Crystal record: Hf8Ni6CuAu (Cm)

Hf8Ni6CuAu was modelled from Hf4Pt3Pd (Pm; itself a constructed crystal) by replacing Pd by Au, then replacing Pt by Ni, then replacing 50% of the Au by Cu in an ordered pattern.

We optimised the atoms and lattice with plane-wave r2SCAN in our DFT code, keeping the symmetry. We then ran the hybrid HSE06 (our DFT code) on the result. For comparison we relaxed it with PBEsol (our DFT code).

Computing times, on virtual CPUs of a shared AMD EPYC server
Method | k-points | One run
r2SCAN (our DFT code) | 5×5×5 | 2.9 min on 2 CPUs
r2SCAN (VASP) | 5×5×5 | not given
PBEsol (our DFT code) | 5×5×5 | 3.5 min on 1 CPU
OFR2 (VASP) | 5×5×5 | not given
r2SCAN+rVV10 (our DFT code) | 5×5×5 | 2 min on 2 CPUs
HSE06 (our DFT code) | 5×5×5 | 2 min on 16 CPUs
HSE12s (our DFT code) | 5×5×5 | 2.2 min on 16 CPUs
One run is the wall time to compute the 16-atom cell from scratch, at fixed geometry with those k-points, plus any analysis of its bands, orbitals and charges, which differs between methods.

The properties listed below are for a state with no moment on Ni. HSE06 tends to make a metal's bands too wide and its moments too large, so a GGA is often nearer to measurement. The density of states is a broadened average over interpolated bands, and can be 20% or more from the value at the Fermi level itself.

Formation energy (eV/atom): r2SCAN gives −0.443, PBEsol gives −0.450
Volume per atom (Å³): r2SCAN gives 16.61, PBEsol gives 16.32
Density of states within 0.4 eV of E_F (states/eV per atom): r2SCAN gives 0.65, HSE06 gives 0.48, PBEsol gives 0.75

It has no band gap in r2SCAN. It has none in HSE06 or HSE12s either.

At 0 K, the machine-learned potential PET-OMat-S finds no imaginary vibration at the zone centre.

The crystal is monoclinic (Cm). Its primitive cell in fractional coordinates:
a, b, c = 6.73, 6.73, 6.74 Å; α, β, γ = 110.14°, 110.14°, 75.17°
Cu 0.7908 0.7908 0.1365
Au 0.2951 0.2951 0.1337
Hf 0.0034 0.0034 0.0006
Hf 0.5089 0.5089 0.0018
Hf 0.2539 0.2539 0.5167
Hf 0.7544 0.7544 0.5077
Hf 0.205 0.7257 0.3614
Hf 0.7257 0.205 0.3614
Hf 0.4617 0.9406 0.8414
Hf 0.9406 0.4617 0.8414
Ni 0.0448 0.0448 0.6432
Ni 0.5354 0.5354 0.6239
Ni 0.9158 0.4266 0.2266
Ni 0.4266 0.9158 0.2266
Ni 0.1681 0.67 0.7234
Ni 0.67 0.1681 0.7234